Relaxed structures from a DFT study of perovskite SrZrO3; (001) film at +2% biaxial strain

They can include metastable forms, forms that only their symmetry keeps from distorting, and reference structures, such as a clean host or a free molecule. Many lattices were held, and may come from another functional. Learned potentials proposed many of the starting structures, and made any amorphous part.

A crystal, started in the perovskite structure (SrZrO3), loosely relaxed in PBEsol while clamped as a (001) film:
{"group": "P2_1/m", "cell": {"a": 5.776, "b": 8.342, "c": 5.841, "beta": 91.8}, "sites": [["O", "2e", 0.0705, 0.75, 0.5266], ["O", "2e", 0.4283, 0.75, 0.0116], ["O", "4f", 0.212, 0.0432, 0.7875], ["O", "4f", 0.2873, 0.0337, 0.2871], ["Sr", "2e", 0.0087, 0.25, 0.0307], ["Sr", "2e", 0.4941, 0.25, 0.5322], ["Zr", "2b", 0.5, 0, 0], ["Zr", "2c", 0, 0, 0.5]]}

A crystal, started in the perovskite structure (SrZrO3), relaxed in PBEsol while clamped as a (001) film:
{"group": "Pnma", "cell": {"a": 5.899, "b": 8.07, "c": 5.899}, "sites": [["O", "4c", 0.02, 0.25, 0.4184], ["O", "8d", 0.222, 0.0421, 0.7775], ["Sr", "4c", 0.0291, 0.75, 0.0074], ["Zr", "4b", 0, 0, 0.5]]}

A crystal, started in the perovskite structure (SrZrO3), relaxed in r2SCAN+rVV10 while clamped as a (001) film:
{"group": "Pnma", "cell": {"a": 5.914, "b": 8.092, "c": 5.914}, "sites": [["O", "4c", 0.0183, 0.25, 0.4204], ["O", "8d", 0.2225, 0.0409, 0.7771], ["Sr", "4c", 0.0271, 0.75, 0.0064], ["Zr", "4b", 0, 0, 0.5]]}

A crystal, started in the perovskite structure (SrZrO3), relaxed in LDA while clamped as a (001) film:
{"group": "Pnma", "cell": {"a": 5.85, "b": 7.998, "c": 5.85}, "sites": [["O", "4c", 0.022, 0.25, 0.4153], ["O", "8d", 0.2204, 0.0437, 0.779], ["Sr", "4c", 0.0314, 0.75, 0.0079], ["Zr", "4b", 0, 0, 0.5]]}
